Relaxed structures: Cmc21 BaMgF4(010) on I41/amd CaCrO4(101)

3 cells of BaMgF4(010) on 2 of CaCrO4(101), with [10-1] along [010]; the film is strained by +2.0% and −4.9% in the plane and +1.2% along its normal. The learned potential PET-MAD placed the film on the substrate, for up to three pairs of terminations. DFT then relaxed up to 6 Å on each side of the interface, with the rest of the substrate held and the rest of the film rigid, and the same atoms of each slab alone.

The strained slab of Cmc21 BaMgF4(010) alone (18 Ba, 72 F and 18 Mg atoms), relaxed in r2SCAN+rVV10:
108
Lattice="-4.3511 5.7582 0 -7.6205 -5.7582 0 0 0 33.6" pbc="T T F"
F -5.782 -2.222 6.79
F -11.223 -0.299 6.785
F -4.695 1.609 6.785
F -8.459 -1.203 7.103
F -1.929 0.717 7.101
F -7.37 2.631 7.1
Ba -3.88 -0.749 7.667
Ba -9.325 1.174 7.666
Ba -2.797 3.094 7.651
Mg -7.014 -1.778 8.217
Mg -0.483 0.142 8.214
Mg -5.924 2.059 8.214
F -7.54 -3.7 8.411
F -6.448 0.139 8.416
F -5.36 3.978 8.397
F -5.428 -2.349 9.34
F -10.868 -0.433 9.336
F -4.334 1.495 9.336
F -8.1 -1.393 9.847
F -1.571 0.521 9.846
F -7.01 2.451 9.845
F -3.706 -0.829 10.701
F -9.141 1.087 10.698
F -2.609 3.006 10.702
Mg -9.719 -0.827 10.85
Mg -3.187 1.095 10.85
Mg -4.277 -2.745 10.851
Ba -7.695 -3.628 11.658
Ba -6.603 0.209 11.654
Ba -5.516 4.05 11.663
F -5.663 -2.199 12.053
F -11.104 -0.28 12.053
F -4.573 1.64 12.053
F -8.627 -1.217 12.418
F -2.097 0.702 12.418
F -7.537 2.622 12.418
F -6.451 -4.096 13.973
F -5.362 -0.257 13.973
F -4.272 3.582 13.973
F -8.928 -3.159 14.338
F -2.397 -1.24 14.338
F -7.838 0.68 14.338
Ba -4.437 -2.663 14.697
Ba -9.878 -0.743 14.697
Ba -3.347 1.176 14.697
Mg -7.537 -3.7 15.548
Mg -6.447 0.139 15.548
Mg -5.357 3.978 15.548
F -6.961 -1.785 15.671
F -0.43 0.134 15.671
F -5.871 2.053 15.671
F -5.88 -4.279 16.48
F -4.79 -0.44 16.48
F -3.701 3.398 16.48
F -8.601 -3.319 17.123
F -2.07 -1.399 17.123
F -7.511 0.52 17.123
F -4.241 -2.745 17.933
F -9.682 -0.826 17.933
F -3.151 1.094 17.933
Mg -3.727 -0.821 18.055
Mg -9.168 1.099 18.055
Mg -2.637 3.018 18.055
Ba -7.157 -1.703 18.904
Ba -0.627 0.216 18.904
Ba -6.067 2.136 18.904
F -6.208 -4.118 19.265
F -5.118 -0.28 19.265
F -4.028 3.559 19.265
F -9.172 -3.137 19.63
F -2.642 -1.217 19.63
F -8.082 0.702 19.63
F -5.907 -2.177 21.185
F -11.347 -0.257 21.185
F -4.817 1.662 21.185
F -8.383 -1.239 21.55
F -1.852 0.68 21.55
F -7.293 2.599 21.55
Ba -3.892 -0.743 21.909
Ba -9.333 1.176 21.909
Ba -2.802 3.095 21.909
Mg -6.997 -1.784 22.756
Mg -0.467 0.135 22.756
Mg -5.908 2.055 22.756
F -7.509 -3.709 22.895
F -6.419 0.13 22.895
F -5.329 3.968 22.895
F -5.374 -2.35 23.748
F -10.815 -0.431 23.748
F -4.285 1.488 23.748
F -8.134 -1.385 24.273
F -1.604 0.535 24.273
F -7.045 2.454 24.273
F -3.724 -0.818 25.199
F -9.164 1.102 25.199
F -2.634 3.021 25.199
Mg -4.296 -2.734 25.378
Mg -9.737 -0.814 25.378
Mg -3.206 1.105 25.378
Ba -7.695 -3.617 25.949
Ba -6.605 0.221 25.949
Ba -5.515 4.06 25.949
F -5.738 -2.159 26.497
F -11.179 -0.24 26.497
F -4.649 1.679 26.497
F -8.511 -1.26 26.819
F -1.981 0.659 26.819
F -7.422 2.579 26.819

The interface (18 Ba, 16 Ca, 16 Cr, 72 F, 18 Mg and 64 O atoms), relaxed in r2SCAN+rVV10:
204
Lattice="-4.3511 5.7582 0 -7.6205 -5.7582 0 0 0 56" pbc="T T F"
O -7.112 -0.846 6.832
O -1.126 -0.846 6.832
Cr -6.838 -0.643 8.365
Cr -0.852 -0.643 8.365
O -7.182 -5.421 8.559
O -5.548 0.337 8.559
O -6.584 -2.123 9.133
O -8.195 -0.001 9.135
O -2.209 -0.001 9.135
O -4.95 3.635 9.133
Ca -9.92 1.549 9.539
Ca -3.934 1.549 9.539
Ca -8.356 -1.79 10.759
Ca -2.37 -1.79 10.759
O -7.362 -3.927 11.16
O -10.138 -0.254 11.162
O -4.152 -0.254 11.162
O -5.727 1.831 11.16
O -4.326 -3.268 11.428
O -2.691 2.49 11.428
O -6.759 -0.587 11.841
O -5.124 5.171 11.841
Cr -11.439 0.401 11.905
Cr -5.453 0.401 11.905
Cr -4.09 -3.091 13.051
Cr -2.456 2.668 13.051
O -8.774 -2.105 13.168
O -2.788 -2.105 13.168
O -6.806 -5.142 13.495
O -5.171 0.616 13.495
O -5.392 -2.433 13.819
O -8.164 1.236 13.819
O -2.178 1.236 13.819
O -3.757 3.325 13.819
Ca -7.067 -0.817 14.238
Ca -1.082 -0.817 14.238
Ca -5.709 -4.314 15.42
Ca -4.075 1.444 15.42
O -7.385 -2.699 15.839
O -8.964 -0.609 15.839
O -2.978 -0.609 15.839
O -5.75 3.06 15.839
O -7.606 -5.747 16.163
O -5.971 0.011 16.163
O -4.033 -3.048 16.507
O -2.399 2.711 16.507
Cr -8.702 -2.053 16.602
Cr -2.716 -2.053 16.602
Cr -7.344 -5.549 17.784
Cr -5.709 0.209 17.784
O -6.027 -4.554 17.878
O -4.392 1.204 17.878
O -8.44 -1.855 18.222
O -2.455 -1.855 18.222
O -5.447 -1.234 18.547
O -7.026 0.855 18.547
O -1.04 0.855 18.547
O -3.813 4.524 18.547
Ca -4.351 -3.288 18.965
Ca -2.716 2.47 18.965
Ca -7.344 -1.026 20.147
Ca -1.358 -1.026 20.147
O -6.248 -3.08 20.566
O -9.02 0.589 20.566
O -3.034 0.589 20.566
O -4.613 2.679 20.566
O -9.241 -2.459 20.89
O -3.255 -2.459 20.89
O -11.617 0.254 21.211
O -5.641 0.277 21.219
Cr -5.969 -4.509 21.331
Cr -4.329 1.252 21.339
Cr -8.926 -2.264 22.479
Cr -2.995 -2.221 22.482
O -7.606 -1.296 22.515
O -1.692 -1.226 22.538
O -5.736 -4.315 22.95
O -4.076 1.441 22.956
O -8.647 -3.688 23.24
O -4.309 -1.568 23.212
O -7.066 2.119 23.241
O -10.187 -1.589 23.268
Ca -6.082 -0.002 23.6
Ca -4.38 5.677 23.599
Ca -4.558 -3.316 24.884
Ca -2.753 2.357 24.927
O -8.046 0.248 25.039
O -4.567 3.831 25.136
O -6.254 -1.702 25.263
O -1.721 0.26 25.259
O -7.21 3.586 25.783
Cr -7.631 -1.063 25.999
Cr -5.871 4.497 25.96
O -8.83 -2.187 26.09
O -7.265 -0.501 27.422
O -5.51 4.633 27.487
F -3.172 1.033 28.965
F -4.178 -2.8 29.11
F -9.67 -0.642 29.055
F -5.75 2.072 29.389
F -6.842 -1.865 29.595
F -0.309 0.371 29.597
Ba -8.971 -3.09 29.698
Ba -2.213 -1.287 30.013
Ba -7.637 0.598 30.07
Mg -4.3 1.512 30.507
Mg -5.338 -2.364 30.622
Mg -10.817 -0.332 30.596
F -3.781 3.483 30.571
F -4.795 -0.404 30.735
F -5.751 -4.286 30.955
F -9.213 -1.095 31.612
F -2.644 1.034 31.576
F -8.047 2.904 31.649
F -11.861 -0.093 32.244
F -5.344 1.938 32.157
F -6.37 -1.913 32.259
F -2.076 -1.336 33.04
F -7.502 0.549 32.995
F -8.544 -3.305 33.078
Mg -8.064 -1.39 33.168
Mg -1.532 0.58 33.155
Mg -6.966 2.486 33.185
Ba -6.047 -4.162 33.995
Ba -4.953 -0.328 34.014
Ba -3.866 3.526 34.028
F -4.007 -2.735 34.383
F -9.448 -0.816 34.383
F -2.917 1.104 34.383
F -6.972 -1.753 34.748
F -0.441 0.166 34.748
F -5.882 2.085 34.748
F -3.706 -0.793 36.303
F -9.147 1.126 36.303
F -2.616 3.045 36.303
F -7.272 -3.695 36.668
F -6.183 0.144 36.668
F -5.093 3.982 36.668
Ba -8.222 -1.28 37.028
Ba -1.692 0.64 37.028
Ba -7.133 2.559 37.028
Mg -5.881 -4.236 37.878
Mg -4.792 -0.397 37.878
Mg -3.702 3.442 37.878
F -5.305 -2.322 38.001
F -10.746 -0.402 38.001
F -4.215 1.517 38.001
F -9.666 -2.896 38.81
F -3.135 -0.977 38.81
F -8.576 0.943 38.81
F -6.945 -3.855 39.453
F -5.855 -0.016 39.453
F -4.766 3.822 39.453
F -8.026 -1.362 40.263
F -1.495 0.557 40.263
F -6.936 2.477 40.263
Mg -8.602 -3.276 40.385
Mg -2.072 -1.357 40.385
Mg -7.512 0.562 40.385
Ba -5.502 -2.239 41.235
Ba -10.943 -0.32 41.235
Ba -4.412 1.599 41.235
F -3.462 -0.816 41.595
F -8.903 1.104 41.595
F -2.373 3.023 41.595
F -7.517 -3.673 41.96
F -6.427 0.166 41.96
F -5.337 4.005 41.96
F -4.251 -2.713 43.515
F -9.692 -0.793 43.515
F -3.161 1.126 43.515
F -6.728 -1.776 43.88
F -0.197 0.144 43.88
F -5.638 2.063 43.88
Ba -8.767 -3.199 44.239
Ba -2.237 -1.28 44.239
Ba -7.678 0.64 44.239
Mg -5.342 -2.32 45.086
Mg -10.783 -0.401 45.086
Mg -4.252 1.519 45.086
F -5.853 -4.245 45.225
F -4.764 -0.407 45.225
F -3.674 3.432 45.225
F -9.16 -0.967 46.079
F -2.629 0.952 46.079
F -8.07 2.872 46.079
F -6.479 -1.921 46.603
F -11.92 -0.001 46.603
F -5.389 1.918 46.603
F -8.599 -3.273 47.529
F -2.068 -1.354 47.529
F -7.509 0.566 47.529
Mg -8.081 -1.351 47.708
Mg -1.551 0.569 47.708
Mg -6.992 2.488 47.708
Ba -6.04 -4.154 48.279
Ba -4.95 -0.315 48.279
Ba -3.86 3.524 48.279
F -4.083 -2.696 48.828
F -9.524 -0.776 48.828
F -2.993 1.143 48.828
F -6.856 -1.796 49.149
F -0.325 0.123 49.149
F -5.766 2.043 49.149
